Relaxed structures: amorphous Zr67W28Ir5

A learned potential made each cell by melting and quenching, and DFT then relaxed it at 0 K.

A cell of the glass, with its volume free (Ir4W28Zr66), relaxed in r2SCAN:
98
Lattice="12.7006 0 0 0 12.7006 0 0 0 12.7006" pbc="T T T"
Zr 9.741 5.174 0.174
Zr 1.966 5.347 0.201
W 10.75 12.155 0.37
W 1.974 2.147 0.582
W 0.866 8.111 0.633
W 3.699 7.943 0.716
Zr 10.471 8.441 0.739
Zr 9.134 1.985 0.78
Zr 5.198 10.657 0.995
Zr 6.886 7.935 1.112
W 0.088 10.674 1.203
Zr 8.528 11.055 1.429
Zr 6.994 4.973 1.538
W 12.111 5.937 1.597
W 2.31 12.276 1.565
Zr 4.055 3.489 1.774
Zr 6.186 0.883 2.01
Zr 12.248 1.044 1.966
Ir 4.701 6.081 2.333
W 2.368 9.726 2.287
W 0.887 3.664 2.357
W 10.742 3.517 2.603
Zr 2.07 6.682 2.924
Ir 10.935 10.904 3.086
Zr 9.691 6.102 3.214
W 2.354 1.531 3.341
W 4.584 8.7 3.255
Zr 12.362 8.488 3.389
Zr 9.488 0.59 3.468
Zr 6.882 10.224 3.578
Zr 7.772 3.001 3.663
Zr 4.061 11.614 4.041
Zr 0.825 11.665 4.08
W 12.268 5.098 4.175
Zr 6.804 7.233 4.181
W 4.719 1.754 4.479
Zr 5.298 4.482 4.502
Zr 9.651 8.979 4.593
W 6.679 0.173 4.727
Zr 2.331 4.033 4.743
Zr 12.506 2.09 4.845
W 2.347 9.151 4.874
Zr 3.935 6.813 5.381
Zr 9.96 3.502 5.565
W 8.087 5.416 5.558
Zr 0.87 6.827 5.807
Zr 10.905 11.981 5.775
W 8.546 1.077 6.15
Zr 5.247 9.449 6.261
Zr 8.098 10.947 6.293
Zr 10.664 6.563 6.524
Zr 0.058 9.647 6.541
Zr 2.812 1.672 6.639
Zr 6.249 2.701 6.671
Ir 0.446 0.455 6.844
Zr 2.534 11.212 6.852
W 5.935 5.625 6.991
Zr 0.204 4.224 7.123
Zr 7.988 7.8 7.195
Zr 5.444 12.398 7.316
Zr 2.652 7.916 7.7
Zr 10.796 1.909 7.841
Zr 10.275 9.565 7.917
Zr 3.342 4.695 7.961
Zr 8.477 4.596 8.224
Ir 9.285 12.149 8.531
Zr 12.546 7.325 8.861
Zr 12.108 11.924 8.884
Zr 5.423 7.267 9.032
Zr 7.741 1.496 9.09
W 4.052 9.912 9.147
Zr 7.153 10.191 9.169
W 5.949 4.209 9.338
W 1.486 10.052 9.322
Zr 4.848 1.738 9.394
Zr 0.668 2.278 9.397
Zr 2.669 12.644 9.503
Zr 11.068 4.556 9.755
W 1.135 5.08 10.018
Zr 9.765 7.594 10.223
W 5.255 11.59 10.574
Zr 2.444 7.544 10.734
Zr 10.501 1.243 10.75
W 8.789 3.431 10.924
Zr 3.078 3.375 10.952
Zr 9.725 10.777 10.972
Zr 7.49 6.044 11.069
Zr 12.337 9.509 11.146
W 5.194 8.815 11.389
W 12.183 6.483 11.69
Zr 0.562 0.044 11.791
W 7.64 9.483 11.795
Zr 7.451 12.649 11.833
Zr 6.287 2.919 11.961
Zr 4.867 5.815 11.958
Zr 2.595 10.382 12.015
Zr 4.048 0.607 12.301
Zr 12.206 3.388 12.42

A cell of the glass, with its volume free (Ir6W28Zr68), relaxed in r2SCAN:
102
Lattice="12.8221 0 0 0 12.8221 0 0 0 12.8221" pbc="T T T"
Zr 0.88 12.374 0.017
Zr 11.787 9.693 0.235
Zr 3.771 11.676 0.325
Zr 8.785 8.439 0.378
W 10.635 4.099 0.529
Zr 3.147 6.602 0.493
W 11.119 6.761 0.548
W 4.662 8.996 0.51
W 9.737 1.609 0.653
Zr 2.298 2.386 0.937
Zr 9.258 11.527 1.084
Zr 0.494 4.846 1.15
W 5.646 3.294 1.721
Zr 8.624 5.495 1.718
Zr 0.712 7.839 1.716
Zr 12.121 1.723 1.862
Zr 5.875 6.209 1.851
Zr 7.108 0.846 2.051
Zr 6.876 8.983 2.489
Zr 2.012 10.627 2.563
Zr 11.841 11.297 2.737
Zr 3.427 4.58 2.817
Zr 3.982 1.199 2.958
Zr 10.175 8.661 3.017
Zr 3.737 8.32 3.085
Zr 5.307 11.257 3.079
Zr 9.343 2.707 3.239
W 1.243 0.261 3.346
Zr 11.338 5.485 3.357
Zr 1.017 2.957 3.926
Zr 8.461 11.525 4.055
Zr 6.549 3.852 4.215
Zr 8.153 6.759 4.227
Zr 1.591 6.214 4.299
W 5.075 6.381 4.423
Zr 0.079 8.809 4.358
Zr 11.469 0.653 4.815
Ir 11.434 3.339 5.108
Zr 5.933 9.216 5.342
W 0.657 11.449 5.346
Zr 3.314 12.252 5.319
Zr 6.096 0.545 5.433
W 10.759 10.548 5.452
Zr 3.745 3.109 5.601
Ir 8.579 8.992 5.637
Zr 9.166 4.4 5.931
Zr 10.736 7.42 6.039
Zr 2.703 9.223 5.963
Zr 8.822 1.175 6.191
Zr 6.523 6.25 6.611
Zr 0.979 4.259 6.656
Zr 1.302 1.294 6.829
W 0.632 7.105 6.78
W 7.973 11.379 6.924
Zr 3.416 6.235 6.962
Zr 6.265 3.151 7.197
W 12.695 9.607 7.176
W 11.766 12.084 7.426
Zr 11.264 2.162 7.592
Zr 5.078 11.133 7.6
W 4.17 1.118 7.741
Ir 4.568 8.355 7.96
W 7.06 8.88 7.997
Zr 2.049 11.58 8.103
Zr 11.246 4.94 8.183
W 6.901 0.559 8.368
Zr 9.889 9.641 8.381
Zr 9.006 6.651 8.466
Zr 3.514 3.812 8.806
W 11.978 7.605 8.931
W 1.157 5.786 9.117
Zr 1.985 8.697 9.052
Zr 8.122 3.331 9.213
Zr 9.773 12.678 9.247
W 0.423 3.252 9.421
Zr 6.247 6.068 9.516
W 7.369 11.045 9.603
Zr 12.794 0.472 9.812
Ir 5.708 2.344 10.033
Zr 12.37 10.366 10.174
Zr 4.881 12.424 10.282
Zr 3.533 6.758 10.426
Zr 4.949 9.382 10.431
W 7.876 8.543 10.492
Zr 2.602 1.504 10.658
Zr 10.425 2.741 10.688
Ir 2.305 11.316 10.697
W 10.596 8.06 10.981
W 11.886 5.262 11.108
Ir 9.513 10.624 11.297
Zr 7.933 0.574 11.401
Zr 8.871 5.813 11.427
Zr 1.974 4.468 11.49
W 0.613 7.333 11.595
Zr 5.027 4.416 11.875
W 11.096 12.805 12.033
W 12.747 2.441 12.066
W 6.278 7.295 12.171
W 2.179 9.309 12.236
Zr 7.69 3.324 12.549
Zr 6.718 10.788 12.532
Zr 5.072 1.455 12.685

A cell of the glass, with its volume free (Ir4W28Zr66), relaxed in r2SCAN:
98
Lattice="12.6616 0 0 0 12.6616 0 0 0 12.6616" pbc="T T T"
W 6.462 0.806 0.231
Zr 9.562 7.971 0.198
Zr 3.341 12.459 0.217
Zr 3.921 2.544 0.512
Ir 12.01 9.025 0.49
Zr 9.38 4.033 0.625
Zr 12.523 2.626 0.843
Zr 9.716 1.316 0.911
Zr 11.784 5.713 1.15
Zr 4.123 5.291 1.352
Zr 7.29 6.233 1.371
W 5.903 10.99 1.467
Zr 1.664 7.542 1.574
Zr 6.798 3.019 2.021
Zr 10.335 10.799 2.022
Zr 0.694 10.869 2.22
Zr 5.074 8.24 2.28
W 7.969 9.169 2.367
Zr 1.597 4.26 2.635
Zr 2.001 1.066 2.687
Zr 5.105 0.614 2.809
Zr 8.168 12.586 2.922
Zr 11.446 8.37 3.011
Zr 3.439 10.804 3.025
W 9.168 3.32 3.333
Zr 11.555 0.66 3.418
W 11.628 3.689 3.426
Ir 6.021 5.141 3.581
Zr 9.56 6.24 3.621
W 0.148 6.201 3.933
Zr 3.333 6.193 4.078
Zr 4.108 3.232 4.273
Zr 1.476 8.9 4.467
Zr 6.234 10.59 4.519
W 9.158 9.327 4.739
Zr 6.859 7.372 4.787
W 11.533 10.636 4.813
Ir 4.211 8.454 4.858
W 1.328 11.949 4.87
Zr 6.855 1.517 4.981
W 3.804 0.417 5.248
Zr 0.914 2.205 5.259
Zr 10.055 2.155 5.742
Zr 7.693 4.335 5.736
W 10.946 4.868 5.902
Zr 8.872 12.037 5.97
Zr 1.181 4.97 6.14
Zr 11.726 7.868 6.134
Zr 3.507 10.511 6.428
W 11.956 0.076 6.532
Zr 4.739 5.395 6.524
W 9.251 6.796 6.461
W 5.031 2.212 6.889
W 0.677 10.275 6.97
Zr 2.235 7.467 7.131
W 5.083 8.233 7.222
Zr 7.648 9.358 7.232
Zr 2.272 0.399 7.52
Zr 5.675 12.171 7.638
W 7.657 1.722 7.718
Zr 10.472 10.399 7.722
Zr 12.392 2.692 8.013
Zr 7.203 6.352 8.13
Zr 3.044 3.279 8.24
W 11.72 5.76 8.246
Zr 9.403 3.97 8.255
W 10.164 0.931 8.373
W 6.206 3.783 8.672
W 12.578 8.761 8.952
Zr 9.866 7.7 9.143
Zr 2.592 9.398 9.184
Zr 4.48 6.241 9.34
Zr 0.029 12.002 9.333
Zr 8.142 12.003 9.396
Zr 1.371 5.203 9.457
Zr 5.581 9.297 9.73
Zr 3.331 11.925 10.09
Zr 5.027 1.651 10.155
Ir 8.285 9.595 10.296
Zr 8.205 2.08 10.718
Zr 1.69 1.999 10.819
Zr 11.548 3.573 10.809
W 10.644 0.772 10.921
Zr 9.213 5.429 10.948
W 7.272 7.173 10.876
Zr 10.8 10.302 10.897
W 3.59 4.254 11.058
Zr 12.111 7.015 11.109
Zr 2.396 7.182 11.329
W 5.896 11.621 11.292
Zr 6.374 4.297 11.626
Zr 1.185 10.123 11.655
W 5.107 6.897 12.078
W 1.504 4.741 12.404
Zr 3.921 9.611 12.463
W 6.769 9.069 12.604
Zr 8.452 11.433 12.566
Zr 12.446 12.479 12.644

A cell of the glass, with its volume free (Ir6W28Zr68), relaxed in r2SCAN:
102
Lattice="12.8214 0 0 0 12.8214 0 0 0 12.8214" pbc="T T T"
W 4.307 9.026 0.127
W 6.889 2.252 0.161
Zr 12.716 6.602 0.152
W 9.334 1.208 0.354
Zr 3.864 1.052 0.543
Zr 1.083 2.735 0.515
W 5.506 11.491 0.945
Zr 11.084 3.406 0.997
Zr 7.295 5.401 0.994
Zr 10.434 8.688 1.049
W 11.852 0.54 1.065
Zr 12.809 10.576 1.243
W 2.805 11.047 1.179
Zr 7.146 8.782 1.276
Ir 2.612 5.033 1.366
Zr 10.183 5.948 1.88
Zr 4.779 6.681 1.867
Zr 9.659 11.441 1.873
Zr 2.085 8.04 1.986
W 8.411 3.244 2.075
W 1.446 0.247 2.176
Zr 5.398 3.409 2.444
Zr 7.086 0.773 2.588
Zr 0.35 5.339 2.827
W 4.514 9.599 2.799
W 10.083 1.365 3.067
Zr 2.527 2.867 3.113
W 12.609 2.167 3.229
W 12.337 8.472 3.153
Ir 8.496 7.174 3.38
Zr 6.892 10.84 3.507
Zr 4.117 12.674 3.456
Zr 11.899 11.937 3.942
Zr 1.829 10.479 3.986
Zr 10.461 3.952 4.084
Zr 7.307 4.954 4.204
Zr 3.516 5.373 4.374
Zr 9.689 9.368 4.397
Zr 6.292 7.934 4.471
W 3.558 8.027 4.789
Zr 8.948 12.335 4.805
W 1.061 7.459 4.916
Zr 11.073 6.73 5.007
Zr 1.411 1.093 5.166
Zr 4.818 2.437 5.155
Zr 8.116 2.301 5.461
Zr 0.612 4.199 5.51
Zr 4.683 10.495 5.694
Ir 6.294 12.746 5.681
W 12.287 9.528 5.823
Zr 11.219 1.455 6.086
Zr 8.352 6.729 6.541
W 10.325 4.218 6.725
Zr 7.699 10.197 6.702
Zr 0.674 11.868 6.659
W 10.551 11.363 6.82
Zr 3.547 0.159 7.046
Zr 5.686 4.87 7.02
Zr 2.218 9.413 7.06
Zr 2.538 6.357 7.175
Zr 5.371 7.845 7.401
W 8.639 0.291 7.538
W 10.087 8.848 7.476
Zr 3.042 3.221 7.58
Zr 12.446 7.331 7.618
Zr 6.029 1.625 7.842
W 8.076 3.626 8.18
Zr -0.001 4.241 8.304
Zr 0.822 1.128 8.605
W 10.322 2.775 8.808
Zr 5.612 11.287 8.751
Ir 11.129 0.175 8.944
Zr 10.01 5.857 8.947
Zr 12.49 10.585 9.043
Ir 7.059 5.875 9.257
W 1.668 8.2 9.343
W 2.543 11.271 9.297
Zr 7.87 8.36 9.363
Zr 8.961 11.049 9.479
Zr 3.882 5.538 9.55
Zr 4.231 8.816 10.012
Zr 3.457 1.27 10.087
Zr 6.044 3.459 10.185
W 0.276 6.329 10.243
Zr 8.628 1.109 10.327
Zr 11.09 8.499 10.434
Zr 1.637 3.756 10.761
Zr 6.041 0.338 11.063
W 11.567 4.59 11.097
Zr 11.629 1.81 11.175
Zr 8.823 3.857 11.449
W 6.362 10.1 11.404
W 3.892 11.391 11.474
Zr 6.052 6.928 11.61
Zr 1.489 9.489 11.662
Zr 10.833 11.621 11.744
Zr 9.393 6.676 11.824
Ir 8.828 9.418 11.9
Zr 1.216 12.62 11.861
Zr 2.817 6.694 11.97
Zr 4.418 4.041 12.551
W 7.895 11.908 12.677

A cell of the glass, with its volume free (Ir4W28Zr66), relaxed in r2SCAN:
98
Lattice="12.6715 0 0 0 12.6715 0 0 0 12.6715" pbc="T T T"
Zr 3.468 12.381 0.03
Zr 7.795 0.94 0.147
Zr 0.291 1.753 0.059
Zr 11.538 11.588 0.105
Zr 10.284 9.105 0.546
W 4.187 9.422 0.518
W 2.957 2.549 0.586
Zr 1.411 10.005 0.69
Ir 8.999 11.417 0.95
W 4.743 6.72 1.247
Zr 0.054 7.149 1.163
Zr 6.309 11.166 1.262
Zr 8.54 3.827 1.427
W 11.37 4.36 1.566
Ir 5.427 0.939 1.677
Zr 10.494 1.552 1.777
Zr 5.419 3.636 1.913
Zr 7.336 6.486 2.266
Zr 2.652 4.978 2.376
Zr 0.759 12.367 2.371
Zr 10.309 6.889 2.743
Zr 2.662 8.115 2.925
W 5.543 8.838 2.909
Zr 3.653 11.078 2.909
Zr 0.456 2.769 3.03
Zr 3.137 1.448 3.112
Zr 12.247 9.344 3.179
Zr 8.192 9.548 3.161
Zr 7.808 0.933 3.31
Zr 10.447 11.701 3.363
Zr 0.297 5.866 4.042
Zr 10.468 3.968 4.102
Zr 5.106 6.389 4.346
Ir 1.389 10.763 4.524
W 5.321 1.946 4.573
Zr 6.066 11.546 4.616
Zr 7.456 3.674 4.693
Zr 8.414 6.373 4.951
Ir 2.694 6.201 5.199
Zr 0.639 0.625 5.347
Zr 10.047 8.86 5.339
Zr 2.461 3.282 5.407
Zr 10.148 1.271 5.617
Zr 3.997 9.444 5.596
W 8.593 11.345 5.709
Zr 1.004 8.477 5.86
Zr 6.906 8.677 6.059
Zr 3.714 0.013 6.157
W 11.23 6.504 6.158
Zr 11.452 11.063 6.309
Zr 7.16 1.211 6.543
Zr 4.998 4.128 6.467
Zr 12.369 3.181 6.641
Zr 9.559 4.362 7.064
W 6.927 5.766 7.299
Zr 0.987 5.886 7.286
Zr 4.09 6.963 7.538
W 9.15 7.202 7.664
Zr 6.377 11.129 7.833
Zr 1.366 11.059 7.866
W 1.756 1.295 8.008
W 11.684 8.562 7.992
W 9.114 9.811 7.977
W 11.898 0.571 8.112
W 4.663 2.074 8.24
W 2.587 3.732 8.197
W 9.32 12.396 8.151
W 3.963 9.649 8.498
W 9.658 2.259 8.597
W 7.083 3.277 8.608
W 1.637 8.342 8.731
Zr 6.904 8.171 9.262
Zr 11.45 5.982 9.367
Zr 3.779 12.46 9.438
W 11.293 10.864 9.461
Zr 5.052 4.798 9.593
Zr 7.083 0.654 9.718
Zr 0.011 2.936 9.682
Zr 8.529 5.455 9.834
Zr 2.053 5.837 10.077
W 9.836 8.265 10.21
W 2.704 2.687 10.643
Zr 0.936 12.467 10.591
Zr 10.366 0.686 10.8
W 2.668 10.014 10.778
Zr 8.633 10.786 10.83
Zr 4.462 7.603 10.867
Zr 5.556 10.592 10.894
Zr 12.66 8.639 10.961
W 7.94 3.119 11.159
Zr 5.329 2.279 11.522
Zr 10.609 3.5 11.635
Zr 6.598 5.438 12.149
W 3.777 4.824 12.238
Zr 0.792 4.623 12.382
Zr 9.918 6.302 12.397
Zr 7.155 8.439 12.636
W 2.438 7.333 12.67

A cell of the glass, with its volume free (Ir6W28Zr68), relaxed in r2SCAN:
102
Lattice="12.8252 0 0 0 12.8252 0 0 0 12.8252" pbc="T T T"
W 1.133 8.077 0.154
Zr 9.846 5.579 0.315
Zr 9.273 1.018 0.403
Zr 11.991 3.143 0.536
Zr 4.701 5.183 0.528
W 6.668 9.379 0.573
Zr 1.765 11.157 0.628
W 8.209 3.539 0.762
Zr 11.762 9.538 0.767
Zr 11.869 12.817 0.98
Zr 5.706 2.52 1.43
Zr 6.76 12.268 1.455
Zr 3.775 9.44 1.65
Zr 9.414 10.995 1.713
W 1.509 0.68 1.792
Zr 2.717 3.092 1.814
Zr 8.811 8.061 2.034
Zr 12.081 6.605 2.081
W 5.622 7.429 2.093
W 7.4 5.464 2.205
Zr 2.575 6.392 2.18
Zr 4.173 12.735 2.493
Ir 0.478 4.437 2.646
W 10.215 3.776 2.703
W 1.078 8.887 2.778
W 5.034 5.147 3.444
Zr 7.627 2.866 3.525
Zr 12.455 1.997 3.613
Zr 12.316 11.398 3.634
Zr 9.777 0.489 3.727
Zr 5.808 10.24 3.695
W 2.48 10.957 3.837
W 9.403 5.848 3.958
W 2.127 1.099 4.303
Zr 3.746 8.141 4.412
Zr 11.128 8.369 4.356
Zr 6.857 0.027 4.538
Zr 7.181 7.703 4.46
Zr 4.805 2.495 4.669
Zr 2.116 3.993 4.73
Zr 1.068 6.812 4.821
Zr 8.818 10.415 4.884
Zr 11.826 5.074 4.998
W 9.992 2.961 5.28
W 4.085 12.469 5.396
W 0.959 9.454 5.514
Zr 7.128 5.105 5.644
Ir 3.942 5.752 5.695
Ir 11.211 0.277 6.017
W 7.627 2.468 6.284
Zr 1.036 12.275 6.3
W 3.407 10.099 6.431
Zr 12.64 2.502 6.657
Zr 11.214 10.383 6.674
Zr 6.24 10.588 6.83
Zr 9.027 7.673 6.867
Zr 2.781 2.01 6.968
W 5.6 0.928 7.12
Zr 8.682 12.728 7.122
Zr 5.619 7.472 7.162
Zr 10.257 4.916 7.441
Zr 2.646 7.532 7.363
Zr 12.209 7.584 7.449
Zr 4.951 4.075 7.522
Zr 1.317 4.979 7.644
W 3.551 12.171 8.064
Zr 10.326 2.159 8.349
Zr 1.233 10.311 8.557
Zr 7.454 5.613 8.732
Zr 11.404 12.172 8.838
Zr 7.27 2.388 8.94
Zr 9.024 10.197 9.074
Zr 1.023 1.106 9.212
Zr 4.097 9.39 9.223
Zr 6.32 12.035 9.392
Zr 4.207 1.637 9.727
Ir 2.226 3.641 9.721
Zr 4.091 5.69 9.88
Zr 10.2 6.595 9.876
W 8.99 0.373 10.142
Zr 1.261 7.098 10.065
Zr 12.398 3.982 10.23
Zr 6.639 8.792 10.169
Zr 11.862 9.268 10.304
Ir 2.753 12.15 10.55
Zr 9.427 3.381 10.931
W 11.463 1.248 11.118
Zr 6.494 4.212 11.235
Ir 2.095 9.601 11.216
W 0.229 11.811 11.194
Zr 6.636 1.203 11.702
W 10.448 11.452 11.653
W 7.824 11.295 11.828
W 3.829 3.146 11.898
W 12.042 6.706 11.919
Zr 4.881 10.942 11.894
W 1.325 1.534 12.014
Zr 9.343 8.74 11.971
Zr 4.061 7.808 12.068
Zr 7.185 6.787 12.342
Zr 1.586 5.011 12.376
W 3.837 0.742 12.588
